Relaxed crystal structures

RbK2PrV2O8 (P-3m1), relaxed in r2SCAN:
{"group": "P-3m1", "cell": {"a": 6.07, "c": 7.747}, "sites": [["Rb", "1a", 0, 0, 0], ["K", "2d", "1/3", "2/3", 0.3074], ["Pr", "1b", 0, 0, 0.5], ["V", "2d", "1/3", "2/3", 0.7633], ["O", "2d", "1/3", "2/3", 0.9763], ["O", "6i", 0.179, 0.821, 0.6843]]}

RbK2PrV2O8 (C2/c), relaxed in r2SCAN:
{"group": "C2/c", "cell": {"a": 10.453, "b": 5.963, "c": 15.802, "beta": 89.51}, "sites": [["Rb", "4e", 0, 0.048, 0.25], ["Pr", "4a", 0, 0, 0], ["K", "8f", 0.3334, 0.9682, 0.8846], ["V", "8f", 0.3279, 0.0226, 0.1227], ["O", "8f", 0.3317, 0.9334, 0.2221], ["O", "8f", 0.1706, 0.07, 0.094], ["O", "8f", 0.8916, 0.3149, 0.0584], ["O", "8f", 0.9142, 0.7685, 0.11]]}

RbK2PrV2O8 (C2/m), relaxed in r2SCAN:
{"group": "C2/m", "cell": {"a": 10.059, "b": 6.062, "c": 8.096, "beta": 90.71}, "sites": [["Rb", "2a", 0, 0, 0], ["K", "4i", 0.3104, 0, 0.2446], ["Pr", "2c", 0, 0, 0.5], ["V", "4i", 0.3517, 0, 0.7286], ["O", "4i", 0.228, 0, 0.5803], ["O", "4i", 0.2831, 0, 0.9146], ["O", "8j", 0.0493, 0.2673, 0.2925]]}
